Relaxed structures: Pm-3m KZnF3(100) on Fm-3m PbS(100)

1 cell of KZnF3(100) on 1 of PbS(100), with [001] along [011]; the film is strained by +4.2% and +4.2% in the plane and −2.6% along its normal. The learned potential PET-MAD placed the film on the substrate, for up to three pairs of terminations. DFT then relaxed up to 6 Å on each side of the interface, with the rest of the substrate held and the rest of the film rigid, and the same atoms of each slab alone.

The interface (15 F, 5 K, 8 Pb, 8 S and 5 Zn atoms), relaxed in r2SCAN+rVV10:
41
Lattice="4.2033 0 0 0 4.2033 0 0 0 53.76" pbc="T T F"
Pb 2.106 2.104 6.546
S 0.006 0.008 6.593
S 2.107 2.099 9.324
Pb 0.003 4.201 9.368
S 0 0 12.477
Pb 2.102 2.102 12.477
Pb 0 0 15.449
S 2.102 2.102 15.449
S 0 0 18.421
Pb 2.102 2.102 18.421
Pb 0 0 21.393
S 2.102 2.102 21.393
Pb 2.106 2.101 24.351
S 0.017 4.201 24.489
S 2.136 2.099 27.172
Pb 4.202 0.002 27.44
Zn 2.131 2.101 29.535
F 0.034 2.097 29.61
F 2.148 4.202 29.609
K 0.037 0.001 31.537
F 2.136 2.1 31.502
F 2.14 0 33.464
F 0.038 2.101 33.464
Zn 2.139 2.102 33.459
K 0.041 0 35.419
F 2.142 2.102 35.419
F 2.142 0 37.384
F 0.041 2.102 37.384
Zn 2.142 2.102 37.384
K 0.041 0 39.35
F 2.142 2.102 39.35
F 2.142 0 41.316
F 0.041 2.102 41.316
Zn 2.142 2.102 41.316
K 0.038 4.198 43.223
F 2.142 2.101 43.276
F 2.14 0 45.194
F 0.038 2.099 45.194
Zn 2.138 2.1 45.255
K 0.04 4.201 46.956
F 2.138 2.102 47.189

The strained slab of Pm-3m KZnF3(100) alone (15 F, 5 K and 5 Zn atoms), relaxed in r2SCAN+rVV10:
25
Lattice="4.2033 0 0 0 4.2033 0 0 0 30.72" pbc="T T F"
F 2.15 0.001 6.519
F 0.048 2.103 6.519
Zn 2.15 2.103 6.582
K 0.051 0 8.444
F 2.15 2.103 8.517
F 2.151 0.001 10.464
F 0.05 2.102 10.464
Zn 2.152 2.102 10.479
K 0.052 0.001 12.432
F 2.153 2.103 12.432
F 2.153 0.001 14.397
F 0.052 2.103 14.397
Zn 2.153 2.103 14.397
K 0.052 0.001 16.363
F 2.153 2.103 16.363
F 2.153 0.001 18.328
F 0.052 2.103 18.328
Zn 2.153 2.103 18.328
K 0.05 4.199 20.235
F 2.153 2.102 20.289
F 2.151 0.001 22.206
F 0.049 2.1 22.207
Zn 2.15 2.101 22.268
K 0.051 4.202 23.969
F 2.149 2.103 24.201

The interface (15 F, 5 K, 8 Pb, 8 S and 5 Zn atoms), relaxed in r2SCAN+rVV10:
41
Lattice="4.2033 0 0 0 4.2033 0 0 0 56" pbc="T T F"
S 0.006 0.008 7.441
Pb 2.106 2.104 7.395
S 2.107 2.099 10.172
Pb 0.003 4.201 10.216
S 0 0 13.325
Pb 2.102 2.102 13.325
Pb 0 0 16.297
S 2.102 2.102 16.297
S 0 0 19.27
Pb 2.102 2.102 19.27
Pb 0 0 22.242
S 2.102 2.102 22.242
S 0.006 0.002 25.304
Pb 2.106 2.104 25.263
S 2.104 2.099 28.103
Pb 0.006 0.007 28.159
F 0.013 0.014 30.944
K 2.117 2.116 31.206
Zn 0.015 0.015 32.89
F 2.116 0.015 32.953
F 0.015 2.116 32.953
F 0.015 0.014 34.864
K 2.118 2.118 34.903
Zn 0.016 0.015 36.822
F 2.117 0.015 36.822
F 0.016 2.117 36.822
F 0.016 0.015 38.787
K 2.117 2.117 38.787
Zn 0.016 0.015 40.753
F 2.117 0.015 40.753
F 0.016 2.117 40.753
F 0.016 0.015 42.718
K 2.117 2.117 42.718
Zn 0.011 0.015 44.676
F 2.113 0.014 44.677
F 0.011 2.117 44.675
F 0.012 0.014 46.634
K 2.111 2.116 46.713
Zn 0.007 0.017 48.582
F 2.11 0.015 48.626
F 0.008 2.119 48.628

The strained slab of Pm-3m KZnF3(100) alone (15 F, 5 K and 5 Zn atoms), relaxed in r2SCAN+rVV10:
25
Lattice="4.2033 0 0 0 4.2033 0 0 0 30.72" pbc="T T F"
F 0.011 0.019 6.522
K 2.112 2.118 6.755
Zn 0.01 0.018 8.453
F 2.113 0.017 8.514
F 0.011 2.121 8.514
F 0.013 0.018 10.43
K 2.116 2.12 10.486
Zn 0.014 0.02 12.392
F 2.116 0.02 12.392
F 0.014 2.122 12.392
F 0.014 0.02 14.357
K 2.116 2.122 14.357
Zn 0.014 0.02 16.323
F 2.116 0.02 16.323
F 0.014 2.122 16.323
F 0.014 0.02 18.289
K 2.116 2.122 18.289
Zn 0.01 0.02 20.246
F 2.111 0.019 20.247
F 0.01 2.122 20.245
F 0.01 0.019 22.204
K 2.11 2.121 22.283
Zn 0.006 0.021 24.152
F 2.108 0.019 24.197
F 0.007 2.124 24.198
